Relaxed structures: P63/mmc Pt2B(0001) on P42/mnm CrO2(101)

6 cells of Pt2B(0001) on 2 of CrO2(101), with [1-100] along [10-1]; the film is strained by +4.3% and +0.5% in the plane and −2.0% along its normal. The learned potential PET-MAD placed the film on the substrate, for up to three pairs of terminations. DFT then relaxed up to 6 Å on each side of the interface, with the rest of the substrate held and the rest of the film rigid, and the same atoms of each slab alone.

The interface (18 B, 20 Cr, 40 O and 36 Pt atoms), relaxed in r2SCAN+rVV10:
114
Lattice="0 5.2827 0 -8.8125 0 0 0 0 40.32" pbc="T T F"
O -7.479 0.035 7.224
O -3.073 0.035 7.224
O -7.943 2.677 7.224
O -3.537 2.677 7.224
Cr -4.406 1.147 7.96
Cr 0 1.147 7.96
Cr -6.609 3.789 7.96
Cr -2.203 3.789 7.96
O -5.74 2.26 8.696
O -1.333 2.26 8.696
O -5.276 4.901 8.696
O -0.87 4.901 8.696
O -7.943 1.069 9.655
O -3.537 1.069 9.655
O -7.479 3.71 9.655
O -3.073 3.71 9.655
Cr -6.609 2.181 10.391
Cr -2.203 2.181 10.391
Cr -4.406 4.823 10.391
Cr 0 4.823 10.391
O -5.74 0.652 11.126
O -1.333 0.652 11.126
O -5.276 3.294 11.126
O -0.87 3.294 11.126
O -7.479 2.103 12.086
O -3.073 2.103 12.086
O -7.943 4.744 12.086
O -3.537 4.744 12.086
Cr -6.609 0.574 12.821
Cr -2.203 0.574 12.821
Cr -4.406 3.215 12.821
Cr 0 3.215 12.821
O -5.273 1.686 13.554
O -0.858 1.679 13.562
O -5.75 4.321 13.563
O -1.335 4.328 13.554
O -7.468 0.494 14.532
O -3.068 0.496 14.511
O -7.954 3.136 14.532
O -3.542 3.138 14.511
Cr -8.789 1.588 15.246
Cr -4.397 1.604 15.224
Cr -6.633 4.229 15.246
Cr -2.213 4.245 15.224
O -5.276 0.067 15.958
O -0.858 0.065 15.983
O -5.75 2.707 15.984
O -1.333 2.709 15.958
O -3.545 1.506 16.934
O -3.065 4.146 16.934
O -7.967 1.525 17.016
O -7.455 4.166 17.016
Cr -6.571 2.595 17.64
Cr -2.175 2.575 17.562
Cr -4.435 5.216 17.562
Cr -0.038 5.236 17.64
O -5.692 1.071 18.363
O -1.456 1.072 18.438
O -5.152 3.713 18.439
O -0.916 3.712 18.363
Pt -5.521 0.953 20.341
Pt -2.427 0.992 20.292
Pt -4.173 3.632 20.292
Pt -1.081 3.595 20.34
Pt -8.372 0.733 20.369
Pt -7.043 3.374 20.368
B -3.991 0.083 21.633
B -2.61 2.725 21.634
B -8.45 2.612 21.687
B -6.963 5.254 21.689
B -1.075 0.022 21.789
B -5.525 2.663 21.787
Pt -5.537 0.914 22.986
Pt -2.574 0.97 22.958
Pt -4.029 3.612 22.959
Pt -1.064 3.554 22.986
Pt -8.441 0.986 23.082
Pt -6.971 3.627 23.081
Pt -6.97 0.103 25.343
Pt -4.032 0.103 25.343
Pt -1.095 0.103 25.343
Pt -8.439 2.744 25.343
Pt -5.501 2.744 25.343
Pt -2.564 2.744 25.343
B -8.439 1.014 26.698
B -5.501 1.014 26.698
B -2.564 1.014 26.698
B -6.97 3.655 26.698
B -4.032 3.655 26.698
B -1.095 3.655 26.698
Pt -6.971 0.102 28.053
Pt -4.033 0.102 28.053
Pt -1.095 0.102 28.053
Pt -8.439 2.743 28.053
Pt -5.502 2.743 28.053
Pt -2.564 2.743 28.053
Pt -8.436 1.032 30.371
Pt -5.499 1.032 30.371
Pt -2.561 1.032 30.371
Pt -6.968 3.673 30.371
Pt -4.03 3.673 30.371
Pt -1.093 3.673 30.371
B -6.965 0.119 31.8
B -4.027 0.119 31.8
B -1.09 0.119 31.8
B -8.434 2.761 31.8
B -5.496 2.761 31.8
B -2.559 2.761 31.8
Pt -8.435 1.033 33.084
Pt -5.498 1.033 33.084
Pt -2.56 1.033 33.084
Pt -6.966 3.674 33.084
Pt -4.029 3.674 33.084
Pt -1.091 3.674 33.084

The strained slab of P63/mmc Pt2B(0001) alone (18 B and 36 Pt atoms), relaxed in r2SCAN+rVV10:
54
Lattice="0 5.2827 0 -8.8125 0 0 0 0 25.92" pbc="T T F"
Pt -8.454 1.018 6.548
Pt -2.52 0.981 6.532
Pt -4.005 3.339 6.502
Pt -7.01 3.404 6.5
Pt -5.485 0.519 6.565
Pt -1.091 3.776 6.598
B -5.524 2.467 7.593
B -7.057 5.216 7.793
B -3.91 5.177 7.75
B -2.549 2.645 7.89
B -8.445 2.659 7.907
B -1.093 0.045 7.97
Pt -8.409 0.779 9.302
Pt -2.611 0.817 9.294
Pt -5.507 1.262 9.272
Pt -1.099 3.261 9.307
Pt -6.965 3.678 9.275
Pt -4.035 3.709 9.275
Pt -6.971 0 11.605
Pt -4.033 0 11.605
Pt -1.096 0 11.605
Pt -8.44 2.641 11.605
Pt -5.502 2.641 11.605
Pt -2.565 2.641 11.605
B -8.44 0.911 12.961
B -5.502 0.911 12.961
B -2.565 0.911 12.961
B -6.971 3.552 12.961
B -4.033 3.552 12.961
B -1.096 3.552 12.961
Pt -8.44 2.64 14.315
Pt -5.503 2.64 14.315
Pt -2.565 2.64 14.315
Pt -6.972 5.282 14.315
Pt -4.034 5.282 14.315
Pt -1.096 5.282 14.315
Pt -8.437 0.929 16.634
Pt -5.5 0.929 16.634
Pt -2.562 0.929 16.634
Pt -6.968 3.57 16.634
Pt -4.031 3.57 16.634
Pt -1.093 3.57 16.634
B -6.966 0.017 18.062
B -4.028 0.017 18.062
B -1.091 0.017 18.062
B -8.434 2.658 18.062
B -5.497 2.658 18.062
B -2.559 2.658 18.062
Pt -8.436 0.93 19.346
Pt -5.499 0.93 19.346
Pt -2.561 0.93 19.346
Pt -6.967 3.571 19.346
Pt -4.03 3.571 19.346
Pt -1.092 3.571 19.346
